Relaxed crystal structures

CuBr (F-43m), relaxed in HSEsol:
{"group": "F-43m", "cell": {"a": 5.629}, "sites": [["Cu", "4a", 0, 0, 0], ["Br", "4c", 0.25, 0.25, 0.25]]}

CuGaBr4 (P-42c), relaxed in HSEsol:
{"group": "P-42c", "cell": {"a": 5.753, "c": 10.519}, "sites": [["Cu", "2e", 0, 0, 0], ["Ga", "2b", 0.5, 0, 0.25], ["Br", "8n", 0.2669, 0.2395, 0.1241]]}

Cu2SnBr6 (C2/m), relaxed in HSEsol:
{"group": "C2/m", "cell": {"a": 6.84, "b": 12.193, "c": 6.671, "beta": 99.36}, "sites": [["Sn", "2a", 0, 0, 0], ["Cu", "4i", 0.2515, 0, 0.5862], ["Br", "4i", 0.3396, 0, 0.2635], ["Br", "8j", 0.8565, 0.1468, 0.2174]]}

BiCuTeBr2 (P3m1), relaxed in HSEsol:
{"group": "P3m1", "cell": {"a": 4.167, "c": 10.007}, "sites": [["Bi", "1a", 0, 0, 0], ["Te", "1b", "1/3", "2/3", 0.1771], ["Cu", "1b", "1/3", "2/3", 0.444], ["Br", "1a", 0, 0, 0.4936], ["Br", "1c", "2/3", "1/3", 0.8167]]}

BiCu2TeBr3 (P3m1), relaxed in HSEsol:
{"group": "P3m1", "cell": {"a": 4.133, "c": 13.105}, "sites": [["Bi", "1a", 0, 0, 0], ["Te", "1b", "1/3", "2/3", 0.1369], ["Cu", "1b", "1/3", "2/3", 0.3389], ["Br", "1a", 0, 0, 0.3812], ["Cu", "1a", 0, 0, 0.5874], ["Br", "1b", "1/3", "2/3", 0.6185], ["Br", "1c", "2/3", "1/3", 0.8606]]}

BiCuTeBr2 (P-3m1), relaxed in HSEsol:
{"group": "P-3m1", "cell": {"a": 4.165, "c": 20.071}, "sites": [["Br", "2d", "2/3", "1/3", 0.0818], ["Bi", "2d", "1/3", "2/3", 0.1738], ["Te", "2c", 0, 0, 0.2621], ["Cu", "2c", 0, 0, 0.396], ["Br", "2d", "1/3", "2/3", 0.4192]]}

BiCuTeBr2 (R3m), relaxed in HSEsol:
{"group": "R3m", "cell": {"a": 4.172, "c": 29.994}, "sites": [["Bi", "3a", 0, 0, 0], ["Te", "3a", 0, 0, 0.7256], ["Cu", "3a", 0, 0, 0.8147], ["Br", "3a", 0, 0, 0.4973], ["Br", "3a", 0, 0, 0.2722]]}

CuBr (Fm-3m), relaxed in HSEsol:
{"group": "Fm-3m", "cell": {"a": 5.31}, "sites": [["Cu", "4a", 0, 0, 0], ["Br", "4b", 0.5, 0.5, 0.5]]}

BiCuTeBr2 (Pnma), relaxed in HSEsol:
{"group": "Pnma", "cell": {"a": 9.15, "b": 4.199, "c": 14.166}, "sites": [["Cu", "4c", 0.0419, 0.25, 0.3103], ["Te", "4c", 0.2593, 0.25, 0.1992], ["Bi", "4c", 0.2769, 0.25, 0.5565], ["Br", "4c", 0.4363, 0.25, 0.9073], ["Br", "4c", 0.0679, 0.25, 0.9022]]}
